Relaxed structures from a DFT study of these cases:
- an O vacancy with added 2 H near the interface of amorphous HfO2 on amorphous In2O3
- an O vacancy near the interface of amorphous HfO2 on amorphous In2O3

They can include metastable forms and reference structures, such as a clean host or a free molecule. Learned potentials proposed many of the starting structures, and made any amorphous part.

A periodic cell (H2Hf40In52O157, charge +2), relaxed in r2SCAN:
251
Lattice="11 0 0 0 11 0 0 0 26.2338" pbc="T T T"
O 10.903 9.497 0.019
O 9.536 7.151 0.229
Hf 7.731 8.212 0.184
O 5.889 9.496 0.208
Hf 5.543 5.501 0.295
O 0.03 4.612 0.425
In 9.861 0.254 0.597
O 1.097 0.814 0.589
In 1.832 5.752 0.579
O 3.913 6.528 0.605
O 7.748 0.907 0.732
O 2.74 3.711 1.007
O 2.853 9.637 1.147
In 5.75 0.355 1.364
In 0.791 2.929 1.428
O 3.791 1.276 1.585
In 4.447 8.346 1.552
O 8.699 9.357 1.65
O 6.563 7.318 1.749
O 9.94 2.002 1.869
In 10.703 8.33 1.921
In 7.945 2.84 2.014
O 5.595 4.629 2.071
O 1.459 7.21 2.158
In 2.158 0.122 2.466
O 6.105 2.02 2.641
In 4.201 3.076 2.683
O 0.987 4.707 2.956
O 0.237 10.14 3.109
O 5.627 10.053 3.107
O 8.218 4.64 3.164
O 1.378 1.917 3.307
In 7.484 9.014 3.288
In 6.425 5.941 3.465
O 4.309 7.421 3.502
In 10.143 5.324 3.643
O 9.863 7.426 3.716
In 2.387 6.393 3.826
In 10.311 1.367 3.882
O 8.277 1.889 4.029
O 3.503 4.483 4.187
In 6.355 0.852 4.496
O 2.724 10.457 4.486
O 4.323 1.959 4.6
O 7.05 7.535 4.642
In 1.584 3.553 4.681
O 7.931 10.326 4.835
O 10.423 3.36 4.853
In 4.306 8.963 4.978
In 0.856 9.533 5.075
In 8.234 3.556 5.343
O 6.368 4.908 5.368
O 2.298 7.971 5.369
O 1.273 5.529 5.626
O 10.738 0.403 5.668
O 9.196 5.44 5.717
In 8.897 7.468 5.693
In 4.799 3.587 5.818
O 5.138 10.7 6.042
In 3.234 0.8 6.075
O 6.728 2.294 6.175
O 1.906 2.499 6.458
O 10.365 8.796 6.472
In 9.019 10.492 6.558
O 4.673 7.871 6.835
In 10.741 4.798 6.995
In 6.036 6.195 7.04
In 2.594 6.632 7.056
O 4.162 5.091 7.235
O 7.556 7.674 7.352
In 0.345 1.48 7.476
O 4.302 2.21 7.508
O 1.852 10.783 7.492
O 9.755 2.966 7.569
In 6.045 1.071 7.718
O 7.43 10.465 7.908
O 1.518 4.864 8.221
In 5.864 9.009 8.217
O 10.128 6.338 8.332
O 10.107 10.991 8.385
In 3.013 3.508 8.486
O 7.339 4.846 8.462
In 0.269 9.109 8.579
O 1.683 7.597 8.652
O 4.638 10.721 8.872
In 8.327 6.889 9.161
O 1.557 2.044 9.303
In 8.587 3.248 9.329
O 5.909 6.986 9.297
In 2.632 0.16 9.453
O 7.031 1.593 9.556
O 9.47 8.72 9.738
In 0.677 5.956 9.761
In 8.549 10.758 9.877
In 5.941 4.874 10.018
O 4.072 4.122 10.181
O 10.225 4.322 10.211
O 6.547 9.546 10.344
O 1.288 9.903 10.4
In 5.55 0.4 10.72
O 9.464 1.694 10.814
In 0.419 2.763 10.911
O 3.599 0.892 11.213
O 7.48 4.04 11.181
O 7.902 6.953 11.298
In 5.74 7.793 11.292
O 3.601 7.304 11.357
O 1.576 4.655 11.498
O 0.446 7.127 11.469
H 9.803 4.323 11.611
H 5.599 5.783 11.783
In 9.618 8.236 11.834
In 1.985 8.573 11.842
In 3.549 5.291 11.953
O 8.829 10.223 12.038
In 7.954 2.349 12.3
O 6.519 0.86 12.451
O 0.96 1.794 12.716
O 9.733 4.232 12.653
In 3.17 2.045 12.856
In 7.989 5.512 12.919
In 0.307 5.61 13.035
In 10.444 0.126 13.101
O 4.346 3.689 13.103
O 5.784 8.68 13.166
O 0.16 9.18 13.23
O 9.557 6.93 13.515
O 3.078 9.118 13.515
In 7.197 10.146 13.476
O 9.273 1.729 13.873
O 7.126 3.481 14.008
O 4.002 6.087 14.169
O 1.359 4.13 14.275
O 6.797 5.982 14.532
O 3.638 1.034 14.57
Hf 0.122 2.657 14.696
O 0.882 6.652 14.728
Hf 4.436 8.136 14.731
Hf 5.334 4.372 14.8
O 8.714 9.336 14.809
In 2.192 10.478 14.798
O 0.447 0.576 15.01
Hf 10.453 8.131 15.13
O 6.924 0.465 15.173
Hf 7.93 2.334 15.564
O 9.649 3.755 15.571
Hf 2.405 5.575 15.565
O 6.107 8.437 15.782
O 1.181 8.94 15.762
O 3.536 3.898 15.893
O 3.841 9.822 16.053
Hf 4.899 0.679 16.196
O 5.889 2.715 16.194
O 9.29 6.639 16.276
O 3.317 7.253 16.33
Hf 7.175 6.928 16.397
O 9.162 1.015 16.532
O 0.882 2.439 16.574
Hf 8.121 10.246 16.581
O 5.683 5.457 16.653
O 10.117 9.661 17.019
Hf 9.396 4.832 17.28
Hf 0.061 0.75 17.444
O 8.018 3.337 17.416
O 1.695 5.103 17.371
Hf 2.272 8.599 17.421
O 6.219 10.765 17.46
O 3.669 1.258 17.614
Hf 2.554 3.166 17.665
O 7.866 8.463 17.703
O 1.59 10.492 17.883
Hf 6.225 4.098 17.972
O 0.651 7.563 18.134
O 7.646 5.711 18.198
O 4.379 3.552 18.521
O 10.586 4.506 18.784
Hf 9.939 8.677 18.836
O 8.426 10.488 18.814
O 1.491 1.734 18.94
O 10.082 1.592 19.04
Hf 6.542 9.734 19.133
O 3.201 9.098 19.214
Hf 2.934 0.214 19.398
Hf 1.192 5.884 19.39
O 5.846 7.886 19.365
O 2.119 3.951 19.633
O 3.133 6.33 19.556
O 9.05 7.244 19.889
O 4.97 10.8 19.901
O 6.136 4.531 20.049
Hf 0.234 2.98 20.14
Hf 7.147 6.455 20.216
O 10.495 9.956 20.242
Hf 8.918 0.663 20.441
Hf 4.091 3.731 20.515
Hf 4.035 7.702 20.521
O 7.196 1.851 20.59
O 0.501 7.475 20.653
O 3.668 1.77 20.766
O 7.179 10.279 21.057
O 0.288 4.965 21.183
O 1.933 10.797 21.2
O 9.575 2.541 21.331
O 8.43 5.179 21.279
Hf 5.624 0.832 21.55
O 5.494 6.695 21.524
Hf 0.859 9.146 21.747
Hf 7.456 3.534 21.83
Hf 9.89 6.579 21.848
O 1.09 2.523 21.99
O 3.199 4.769 21.98
O 7.812 7.634 21.982
O 2.786 8.089 22.042
O 5.371 2.911 22.135
O 9.321 0.169 22.368
O 10.024 8.572 22.639
O 4.254 10.966 22.721
Hf 2.461 1.098 22.837
Hf 8.053 9.599 22.877
Hf 1.313 4.486 23.034
O 6.477 4.809 23.212
O 0.626 6.491 23.241
Hf 10.23 1.834 23.284
Hf 6.539 6.82 23.401
O 6.783 0.355 23.498
O 8.203 2.791 23.495
Hf 4.448 4.425 23.607
O 6.191 8.852 23.64
O 0.797 0.636 23.793
O 2.996 2.851 23.822
O 1.182 9.07 23.822
O 9.162 6.331 23.881
O 10.742 3.709 24.009
O 4.604 6.449 24.012
Hf 2.659 7.342 24.009
O 2.511 5.266 24.512
Hf 5.047 10.327 24.524
Hf 10.498 7.912 24.683
O 8.62 9.071 24.797
O 3.132 0.433 24.872
O 3.566 8.931 24.89
O 9.367 1.154 25.011
Hf 7.444 1.811 25.097
In 9.425 4.837 25.37
O 4.976 3.899 25.503
O 6.892 6.596 25.47
O 5.494 1.157 25.571
O 1.332 7.439 25.622
Hf 1.838 10.048 25.613
In 3.541 2.246 25.878
O 7.867 3.632 26.185

A periodic cell (H2Hf40In52O157, charge +2), relaxed in r2SCAN:
251
Lattice="11 0 0 0 11 0 0 0 26.2338" pbc="T T T"
O 10.881 9.496 0.01
Hf 7.718 8.152 0.208
Hf 5.588 5.48 0.315
O 9.525 7.155 0.264
O 5.839 9.473 0.26
O 10.982 4.585 0.426
In 1.816 5.694 0.542
O 3.9 6.45 0.525
In 9.832 0.238 0.63
O 1.062 0.828 0.578
O 7.724 0.888 0.749
O 2.714 3.681 0.995
O 2.794 9.664 1.125
In 5.718 0.343 1.389
In 0.76 2.908 1.413
In 4.323 8.284 1.417
O 3.771 1.27 1.593
O 6.499 7.19 1.635
O 8.668 9.347 1.664
O 9.905 1.992 1.898
In 10.732 8.311 1.879
In 7.914 2.837 2.026
O 5.571 4.597 2.091
O 1.518 7.22 2.074
In 2.122 0.139 2.456
O 6.084 2.01 2.657
In 4.182 3.06 2.693
O 0.989 4.724 2.92
O 0.202 10.16 3.068
O 8.193 4.65 3.151
O 5.607 10.147 3.227
O 1.358 1.933 3.3
In 7.476 9.172 3.314
In 6.387 5.965 3.448
O 4.285 7.444 3.409
In 10.128 5.32 3.595
O 10.036 7.435 3.727
In 2.356 6.402 3.777
In 10.288 1.413 3.922
O 8.243 1.918 4.074
O 3.492 4.483 4.175
O 7.144 7.566 4.482
O 2.68 10.515 4.506
In 6.323 0.911 4.565
O 4.326 1.959 4.658
In 1.566 3.573 4.663
O 10.406 3.409 4.82
In 4.236 9.003 4.863
In 0.787 9.541 5.02
O 7.864 10.375 4.967
In 8.201 3.619 5.341
O 2.249 8.005 5.281
O 6.34 4.997 5.399
O 1.28 5.556 5.577
In 8.94 7.514 5.608
O 10.721 0.441 5.699
O 9.178 5.481 5.67
In 4.758 3.663 5.825
In 3.189 0.829 6.129
O 6.68 2.381 6.209
O 5.1 10.649 6.18
O 1.845 2.532 6.449
O 10.354 8.861 6.471
O 4.612 7.865 6.689
In 9 10.544 6.651
In 10.732 4.867 6.942
In 2.585 6.679 6.988
In 5.996 6.265 7.127
O 7.534 7.845 7.146
O 4.138 5.145 7.255
In 0.322 1.558 7.533
O 4.201 2.277 7.509
O 9.697 3.048 7.514
O 1.872 10.873 7.61
In 6.006 1.315 7.855
In 5.763 9.27 7.859
O 7.418 10.725 8.098
O 1.493 4.943 8.167
O 10.091 6.409 8.242
O 10.127 0.037 8.415
In 2.946 3.581 8.535
O 7.258 5.07 8.604
O 1.687 7.652 8.582
In 0.376 9.238 8.557
In 8.29 7.125 8.985
O 4.703 10.856 9.012
O 6.067 7.597 9.187
In 8.657 3.426 9.312
O 1.457 2.165 9.381
In 2.639 0.336 9.575
O 6.612 2.311 9.619
In 0.651 6.052 9.69
O 9.526 8.775 9.737
In 8.644 10.733 9.994
O 4.031 4.227 10.178
In 6.022 4.431 10.198
O 10.237 4.479 10.201
O 1.353 9.943 10.403
O 9.314 1.776 10.636
In 5.555 0.687 10.824
H 9.043 5.789 10.889
O 6.681 9.872 10.854
In 0.302 2.917 11.076
O 8.482 6.582 11.08
In 5.548 8.011 11.147
O 3.592 1.101 11.3
O 3.543 7.367 11.278
O 7.646 4.13 11.445
O 1.655 4.684 11.503
H 5.691 5.961 11.471
O 0.535 7.133 11.461
In 9.751 8.222 11.838
In 3.614 5.38 11.95
In 1.994 8.642 11.873
O 8.998 10.22 12.077
In 8.158 2.365 12.371
O 6.592 1.05 12.537
O 0.954 1.819 12.761
In 3.062 2.248 12.971
O 10.034 3.961 13.018
In 0.394 5.569 12.999
O 4.484 3.745 13.054
O 5.855 8.533 13.14
In 8.235 5.295 13.199
O 0.258 9.061 13.296
In 7.146 10.152 13.258
O 9.603 6.884 13.512
O 3.187 9.142 13.499
In 10.263 10.847 13.625
O 9.279 1.637 13.988
O 7.237 3.458 14.145
O 4.036 6.106 14.139
O 1.565 4.074 14.254
O 3.671 1.071 14.569
Hf 0.128 2.73 14.599
O 6.816 5.952 14.555
Hf 4.516 8.133 14.726
O 8.832 9.413 14.666
Hf 5.408 4.33 14.81
O 0.873 6.527 14.805
In 2.269 10.493 14.775
O 6.928 0.365 15.149
O 0.529 0.612 15.126
Hf 10.505 8.028 15.204
Hf 2.49 5.547 15.57
Hf 7.956 2.222 15.657
O 9.646 3.658 15.687
O 6.238 8.45 15.737
O 1.245 8.929 15.719
O 3.617 3.869 15.899
O 3.898 9.803 16.038
Hf 4.936 0.658 16.187
O 5.918 2.645 16.228
O 9.239 6.537 16.271
O 3.391 7.246 16.327
Hf 7.165 6.858 16.442
Hf 8.091 10.097 16.523
O 9.179 0.846 16.572
O 0.904 2.512 16.577
O 5.699 5.395 16.682
O 10.048 9.345 16.909
Hf 9.377 4.757 17.335
Hf 0.127 0.828 17.414
O 1.8 5.095 17.391
Hf 2.293 8.579 17.395
O 8.025 3.233 17.521
O 6.257 10.751 17.475
O 3.668 1.197 17.609
Hf 2.584 3.148 17.661
O 7.806 8.387 17.738
O 1.52 10.45 17.9
Hf 6.237 4.03 18.012
O 0.695 7.512 18.095
O 7.641 5.646 18.241
O 4.407 3.468 18.551
O 10.638 4.485 18.782
Hf 9.965 8.639 18.848
O 8.499 10.393 18.8
O 1.512 1.721 18.931
O 10.097 1.589 19.035
Hf 6.578 9.698 19.131
O 3.2 9.084 19.19
Hf 2.944 0.186 19.391
Hf 1.234 5.859 19.375
O 5.843 7.866 19.374
O 2.146 3.923 19.644
O 3.165 6.31 19.574
O 9.051 7.223 19.892
O 4.98 10.749 19.912
Hf 0.251 2.96 20.147
O 6.135 4.495 20.081
Hf 7.143 6.427 20.231
O 10.512 9.94 20.261
Hf 8.953 0.617 20.428
Hf 4.103 3.69 20.533
Hf 4.04 7.707 20.52
O 7.217 1.813 20.595
O 0.494 7.465 20.61
O 3.676 1.726 20.78
O 7.207 10.251 21.05
O 0.3 4.937 21.179
O 1.94 10.771 21.203
O 9.593 2.503 21.343
O 8.446 5.145 21.273
Hf 5.641 0.794 21.548
O 5.483 6.679 21.514
Hf 0.861 9.12 21.741
Hf 7.466 3.502 21.833
Hf 9.907 6.546 21.837
O 1.104 2.488 21.99
O 3.207 4.739 21.986
O 7.811 7.597 21.994
O 2.783 8.085 22.042
O 5.384 2.866 22.149
O 9.329 0.139 22.375
O 10.021 8.539 22.635
O 4.263 10.938 22.729
Hf 2.479 1.077 22.828
Hf 8.058 9.57 22.883
Hf 1.328 4.459 23.023
O 6.472 4.799 23.188
O 0.667 6.48 23.192
Hf 10.238 1.797 23.293
Hf 6.495 6.817 23.387
O 6.791 0.337 23.507
O 8.218 2.79 23.518
Hf 4.454 4.405 23.615
O 6.17 8.847 23.633
O 0.817 0.607 23.816
O 3.004 2.831 23.815
O 1.166 9.05 23.823
O 9.229 6.287 23.889
O 10.765 3.668 24.008
O 4.573 6.441 23.976
Hf 2.634 7.32 24.006
O 2.502 5.237 24.515
Hf 5.034 10.31 24.534
Hf 10.481 7.881 24.681
O 8.59 9.02 24.797
O 3.141 0.434 24.869
O 3.536 8.918 24.915
O 9.362 1.127 25.025
Hf 7.436 1.778 25.1
In 9.407 4.76 25.33
O 6.911 6.558 25.416
O 4.992 3.878 25.504
O 5.491 1.13 25.584
O 1.287 7.382 25.605
Hf 1.793 10.088 25.568
In 3.548 2.246 25.875
O 7.837 3.613 26.194

A periodic cell (H2Hf40In52O157, charge +2), relaxed in r2SCAN:
251
Lattice="11 0 0 0 11 0 0 0 26.2338" pbc="T T T"
O 10.875 9.511 0.003
Hf 7.713 8.159 0.202
Hf 5.61 5.471 0.317
O 9.521 7.17 0.261
O 5.828 9.481 0.262
O 10.972 4.599 0.429
In 1.816 5.701 0.52
O 3.913 6.439 0.506
In 9.822 0.252 0.625
O 1.053 0.846 0.574
O 7.714 0.906 0.741
O 2.703 3.693 0.995
O 2.781 9.68 1.116
In 5.71 0.352 1.387
In 0.75 2.922 1.414
In 4.299 8.286 1.372
O 3.763 1.283 1.592
O 6.521 7.185 1.631
O 8.664 9.369 1.653
O 9.895 2.005 1.895
In 10.728 8.325 1.87
In 7.904 2.856 2.021
O 5.563 4.609 2.104
O 1.516 7.233 2.055
In 2.111 0.156 2.448
O 6.077 2.023 2.647
In 4.172 3.073 2.695
O 0.981 4.755 2.93
O 0.201 10.17 3.063
O 8.175 4.671 3.167
O 5.617 10.166 3.239
O 1.351 1.952 3.303
In 7.492 9.185 3.313
O 4.291 7.452 3.374
In 6.348 6.005 3.456
In 10.115 5.352 3.591
O 10.002 7.463 3.723
In 2.354 6.412 3.757
In 10.278 1.429 3.922
O 8.233 1.932 4.062
O 3.477 4.504 4.18
O 7.114 7.602 4.505
O 2.685 10.53 4.496
In 6.329 0.931 4.558
O 4.331 1.986 4.655
In 1.543 3.598 4.671
O 10.384 3.434 4.796
In 4.252 9.025 4.822
In 0.787 9.55 5.013
O 7.882 10.389 4.963
O 2.252 8.015 5.244
In 8.186 3.658 5.301
O 6.327 5.036 5.406
O 1.272 5.575 5.603
In 8.911 7.541 5.626
O 10.722 0.446 5.693
O 9.175 5.511 5.688
In 4.753 3.694 5.826
In 3.186 0.849 6.111
O 6.689 2.421 6.207
O 5.114 10.694 6.179
O 1.837 2.543 6.445
O 10.367 8.859 6.476
O 4.617 7.898 6.634
In 9.006 10.544 6.656
In 10.716 4.919 6.967
In 2.606 6.707 6.957
In 5.992 6.305 7.143
O 7.564 7.849 7.214
O 4.125 5.171 7.266
In 0.337 1.549 7.528
O 4.192 2.306 7.489
O 9.729 3.055 7.488
O 1.883 10.877 7.603
In 5.976 1.3 7.803
In 5.756 9.282 7.858
O 7.421 10.75 8.085
O 1.448 4.912 8.204
O 10.134 0.045 8.417
O 10.067 6.389 8.361
In 2.933 3.581 8.534
O 7.261 5.087 8.606
O 1.7 7.655 8.554
In 0.366 9.231 8.568
O 4.716 10.887 8.995
In 8.25 7.106 9.109
O 5.944 7.584 9.136
In 8.565 3.314 9.181
O 1.455 2.139 9.394
In 2.662 0.302 9.573
O 6.591 2.373 9.553
In 0.718 6.092 9.711
O 9.544 8.778 9.733
In 8.645 10.751 9.996
O 4.012 4.194 10.187
O 10.187 4.407 10.153
In 5.999 4.46 10.176
O 1.382 9.907 10.405
O 9.295 1.812 10.597
In 5.59 0.77 10.807
O 6.695 9.975 10.826
H 9.613 4.64 10.905
In 0.347 2.802 11.113
In 5.71 8.029 11.157
O 3.621 1.102 11.279
O 7.834 7.186 11.269
O 3.629 7.371 11.299
O 7.744 4.29 11.36
O 1.594 4.709 11.445
O 0.465 7.131 11.471
H 5.636 5.819 11.568
In 9.662 8.242 11.841
In 2.006 8.584 11.876
In 3.573 5.371 11.952
O 9.017 10.278 12.066
In 8.255 2.56 12.411
O 6.684 1.202 12.476
O 1.03 1.659 12.788
O 10.191 3.72 12.811
In 7.784 5.762 12.905
In 3.105 2.195 12.977
In 0.288 5.509 13.008
O 4.469 3.729 13.058
O 5.831 8.671 13.152
In 7.152 10.275 13.217
O 0.206 9.006 13.302
O 9.537 6.774 13.432
O 3.144 9.088 13.533
In 10.286 10.841 13.609
O 9.275 1.617 14.003
O 3.937 6.098 14.101
O 7.243 3.587 14.155
O 1.551 4.053 14.212
O 6.576 6.105 14.517
O 3.693 1.028 14.572
Hf 0.154 2.67 14.582
O 8.816 9.407 14.642
Hf 4.543 8.103 14.705
Hf 5.373 4.331 14.814
O 0.787 6.483 14.804
In 2.268 10.469 14.791
O 6.915 0.384 15.127
O 0.519 0.571 15.153
Hf 10.482 8.038 15.182
Hf 2.443 5.545 15.543
Hf 7.955 2.247 15.612
O 9.695 3.664 15.63
O 1.226 8.894 15.716
O 6.234 8.495 15.776
O 3.59 3.875 15.892
O 3.884 9.78 16.057
Hf 4.938 0.644 16.195
O 5.912 2.641 16.216
O 9.175 6.547 16.22
O 3.385 7.22 16.315
Hf 7.139 6.884 16.467
Hf 8.079 10.1 16.501
O 9.157 0.856 16.566
O 0.919 2.49 16.567
O 5.713 5.375 16.686
O 10.03 9.337 16.892
Hf 9.393 4.766 17.275
Hf 0.113 0.823 17.413
O 1.773 5.089 17.379
Hf 2.301 8.567 17.379
O 8.048 3.253 17.465
O 6.268 10.765 17.477
O 3.662 1.198 17.608
Hf 2.578 3.151 17.656
O 7.803 8.393 17.75
O 1.505 10.441 17.89
Hf 6.255 4.018 18.009
O 0.683 7.51 18.085
O 7.652 5.645 18.239
O 4.409 3.478 18.537
O 10.619 4.491 18.761
Hf 9.966 8.647 18.843
O 8.502 10.396 18.799
O 1.499 1.718 18.929
O 10.08 1.602 19.03
Hf 6.58 9.702 19.128
O 3.188 9.084 19.183
Hf 2.932 0.186 19.379
Hf 1.218 5.862 19.357
O 5.835 7.869 19.359
O 2.137 3.925 19.634
O 3.152 6.313 19.557
O 9.047 7.237 19.892
O 4.971 10.749 19.904
Hf 0.236 2.97 20.133
O 6.138 4.495 20.074
Hf 7.143 6.431 20.216
O 10.512 9.953 20.255
Hf 8.946 0.625 20.423
Hf 4.098 3.698 20.519
Hf 4.031 7.707 20.504
O 7.208 1.824 20.585
O 0.486 7.476 20.598
O 3.674 1.733 20.766
O 7.199 10.263 21.047
O 0.288 4.946 21.165
O 1.937 10.78 21.199
O 9.583 2.514 21.339
O 8.437 5.157 21.275
Hf 5.629 0.804 21.533
O 5.479 6.68 21.495
Hf 0.856 9.129 21.729
Hf 7.458 3.513 21.828
Hf 9.902 6.558 21.829
O 1.093 2.497 21.981
O 3.2 4.744 21.974
O 7.803 7.609 21.991
O 2.78 8.096 22.029
O 5.376 2.877 22.141
O 9.322 0.15 22.372
O 10.016 8.549 22.628
O 4.258 10.953 22.724
Hf 2.47 1.089 22.82
Hf 8.052 9.58 22.879
Hf 1.321 4.469 23.009
O 6.463 4.809 23.186
O 0.67 6.493 23.174
Hf 10.231 1.809 23.287
Hf 6.477 6.83 23.371
O 6.786 0.351 23.51
O 8.212 2.809 23.519
Hf 4.445 4.415 23.607
O 6.162 8.861 23.628
O 0.81 0.62 23.814
O 2.996 2.842 23.808
O 1.162 9.063 23.814
O 9.237 6.298 23.888
O 4.554 6.456 23.945
O 10.763 3.68 24.003
Hf 2.626 7.332 23.991
O 2.493 5.247 24.507
Hf 5.026 10.325 24.527
Hf 10.475 7.894 24.673
O 8.587 9.033 24.792
O 3.134 0.446 24.862
O 3.529 8.927 24.915
O 9.353 1.148 25.023
Hf 7.424 1.789 25.092
In 9.402 4.766 25.323
O 6.897 6.576 25.401
O 4.983 3.886 25.498
O 5.48 1.139 25.583
O 1.28 7.391 25.594
Hf 1.783 10.104 25.556
In 3.538 2.258 25.871
O 7.814 3.644 26.196

A periodic cell (H2Hf40In52O157, charge +2), relaxed in r2SCAN:
251
Lattice="11 0 0 0 11 0 0 0 26.2338" pbc="T T T"
O 10.878 9.494 0.005
O 9.523 7.145 0.231
Hf 7.718 8.169 0.177
O 5.851 9.472 0.234
Hf 5.626 5.452 0.317
O 10.998 4.593 0.431
In 1.837 5.703 0.498
O 3.939 6.433 0.527
In 9.825 0.243 0.599
O 1.056 0.81 0.586
O 7.718 0.905 0.728
O 2.712 3.68 0.999
O 2.804 9.629 1.125
In 5.718 0.335 1.374
In 0.76 2.905 1.418
In 4.362 8.275 1.409
O 3.761 1.254 1.584
O 8.675 9.354 1.636
O 6.541 7.208 1.662
O 9.899 1.993 1.886
In 10.717 8.3 1.88
In 7.905 2.832 2.027
O 5.583 4.578 2.098
O 1.478 7.168 2.077
In 2.117 0.105 2.453
O 6.084 1.988 2.651
In 4.185 3.034 2.688
O 0.969 4.685 2.959
O 0.212 10.109 3.096
O 8.176 4.625 3.204
O 5.612 10.1 3.175
O 1.34 1.896 3.303
In 7.468 9.092 3.267
O 4.284 7.381 3.389
In 6.336 5.953 3.472
In 10.117 5.297 3.618
O 9.903 7.398 3.678
In 2.353 6.356 3.767
In 10.271 1.367 3.9
O 8.237 1.883 4.064
O 3.488 4.443 4.177
O 7.027 7.572 4.532
O 2.704 10.454 4.467
In 6.342 0.849 4.55
O 4.346 1.916 4.638
In 1.558 3.527 4.672
In 4.257 8.932 4.847
O 10.386 3.361 4.858
O 7.896 10.304 4.917
In 0.821 9.517 5.069
In 8.191 3.6 5.333
O 2.25 7.946 5.273
O 6.34 4.962 5.418
O 1.281 5.508 5.611
In 8.857 7.493 5.581
O 10.686 0.376 5.673
O 9.204 5.473 5.735
In 4.772 3.607 5.818
In 3.228 0.759 6.081
O 5.122 10.56 6.118
O 6.696 2.329 6.205
O 1.869 2.457 6.426
O 10.342 8.762 6.477
In 8.989 10.458 6.637
O 4.589 7.787 6.682
In 10.758 4.829 6.966
In 2.584 6.634 7.002
In 5.978 6.206 7.181
O 7.581 7.744 7.224
O 4.109 5.067 7.256
In 0.31 1.473 7.443
O 4.222 2.188 7.479
O 1.862 10.709 7.462
O 9.778 3.025 7.606
In 5.767 9.192 7.836
In 6.046 1.278 7.873
O 7.408 10.659 8.043
O 1.466 4.843 8.218
O 10.125 10.982 8.404
In 2.951 3.491 8.487
O 7.148 4.976 8.605
O 1.495 7.483 8.552
In 0.31 9.155 8.578
O 9.843 5.824 8.722
O 4.708 10.744 8.942
O 1.53 1.94 9.241
In 8.179 7.058 9.173
O 5.981 7.519 9.153
In 2.7 0.138 9.415
In 8.916 3.839 9.355
O 6.459 2.124 9.73
O 9.477 8.712 9.707
In 0.754 5.846 9.883
In 8.576 10.693 9.961
In 5.956 4.173 10.139
O 3.953 4.082 10.196
O 1.318 9.931 10.361
O 9.236 1.678 10.619
O 10.604 4.069 10.557
In 5.464 0.562 10.84
O 6.7 9.872 10.781
In 0.294 2.167 10.882
In 5.78 7.946 11.193
O 3.49 0.96 11.255
O 7.747 4.165 11.256
O 3.682 7.488 11.253
O 7.88 7.057 11.357
O 0.431 7.224 11.428
H 5.638 5.745 11.48
O 1.802 4.991 11.638
In 2.007 8.621 11.835
H 10.122 4.114 11.942
In 3.757 5.479 11.933
In 9.643 8.259 11.861
O 8.961 10.266 12.092
In 8.021 2.376 12.298
O 6.489 1.042 12.551
O 1.003 1.834 12.782
In 3.128 2.242 12.871
O 9.921 4.195 12.952
In 8.102 5.553 12.968
O 4.49 3.752 13.057
In 0.447 5.699 13.068
O 5.811 8.635 13.175
O 0.237 9.124 13.319
In 7.134 10.193 13.301
O 9.631 6.939 13.54
O 3.123 9.119 13.51
In 10.196 10.875 13.675
O 9.287 1.74 13.891
O 7.205 3.512 14.033
O 4.073 6.138 14.173
O 1.485 4.151 14.306
O 3.651 1.104 14.532
O 6.841 5.997 14.549
Hf 0.146 2.751 14.627
Hf 4.502 8.185 14.737
O 8.801 9.458 14.702
In 2.244 10.528 14.728
Hf 5.409 4.381 14.79
O 0.9 6.622 14.874
O 6.929 0.44 15.148
O 0.509 0.649 15.128
Hf 10.515 8.096 15.21
Hf 7.952 2.317 15.581
O 9.657 3.733 15.622
Hf 2.507 5.59 15.588
O 1.236 9.008 15.746
O 6.222 8.495 15.768
O 3.606 3.9 15.896
O 3.89 9.865 16.011
Hf 4.917 0.709 16.159
O 5.924 2.716 16.187
O 9.266 6.623 16.293
O 3.385 7.297 16.349
Hf 7.176 6.914 16.426
O 9.167 0.945 16.517
Hf 8.078 10.196 16.541
O 0.887 2.533 16.576
O 5.701 5.453 16.671
O 10.075 9.517 16.932
Hf 9.394 4.815 17.297
Hf 0.103 0.827 17.409
O 1.795 5.133 17.396
Hf 2.279 8.622 17.403
O 8.03 3.306 17.454
O 6.225 10.794 17.461
O 3.664 1.25 17.593
Hf 2.578 3.18 17.654
O 7.847 8.45 17.734
O 1.534 10.494 17.919
Hf 6.239 4.082 17.985
O 0.669 7.564 18.098
O 7.651 5.693 18.223
O 4.405 3.521 18.535
O 10.628 4.521 18.768
Hf 9.935 8.686 18.819
O 8.458 10.48 18.786
O 1.503 1.759 18.923
O 10.087 1.619 19.025
Hf 6.555 9.749 19.124
O 3.213 9.124 19.187
Hf 2.938 0.231 19.383
Hf 1.222 5.895 19.373
O 5.85 7.905 19.357
O 2.138 3.958 19.641
O 3.156 6.342 19.568
O 9.059 7.252 19.885
O 4.973 10.805 19.905
Hf 0.242 2.994 20.131
O 6.141 4.531 20.062
Hf 7.15 6.463 20.208
O 10.483 9.966 20.246
Hf 8.938 0.663 20.424
Hf 4.098 3.735 20.518
Hf 4.041 7.739 20.505
O 7.204 1.853 20.59
O 0.506 7.49 20.622
O 3.669 1.772 20.772
O 7.194 10.287 21.046
O 0.29 4.968 21.173
O 1.927 10.809 21.188
O 9.582 2.543 21.331
O 8.438 5.183 21.269
Hf 5.629 0.839 21.545
O 5.488 6.706 21.493
Hf 0.852 9.157 21.726
Hf 7.458 3.542 21.824
Hf 9.902 6.579 21.827
O 1.091 2.524 21.984
O 3.196 4.767 21.984
O 7.809 7.633 21.983
O 2.787 8.123 22.025
O 5.374 2.908 22.141
O 9.318 0.175 22.367
O 10.02 8.571 22.627
O 4.252 10.972 22.72
Hf 2.458 1.102 22.824
Hf 8.055 9.6 22.869
Hf 1.315 4.484 23.016
O 6.466 4.825 23.19
O 0.663 6.506 23.196
Hf 10.225 1.836 23.283
Hf 6.488 6.842 23.366
O 6.781 0.369 23.504
O 8.202 2.819 23.51
Hf 4.446 4.426 23.607
O 6.173 8.873 23.622
O 0.794 0.641 23.798
O 2.997 2.849 23.814
O 1.17 9.079 23.807
O 9.223 6.316 23.876
O 4.561 6.466 23.939
O 10.752 3.706 24.007
Hf 2.638 7.345 23.977
O 2.497 5.259 24.515
Hf 5.027 10.331 24.516
Hf 10.487 7.904 24.664
O 8.599 9.05 24.786
O 3.12 0.435 24.866
O 3.547 8.926 24.898
O 9.351 1.169 25.018
Hf 7.422 1.809 25.089
In 9.41 4.809 25.349
O 6.892 6.582 25.407
O 4.988 3.884 25.494
O 5.478 1.143 25.579
O 1.31 7.426 25.597
Hf 1.802 10.065 25.58
In 3.538 2.247 25.869
O 7.815 3.663 26.206
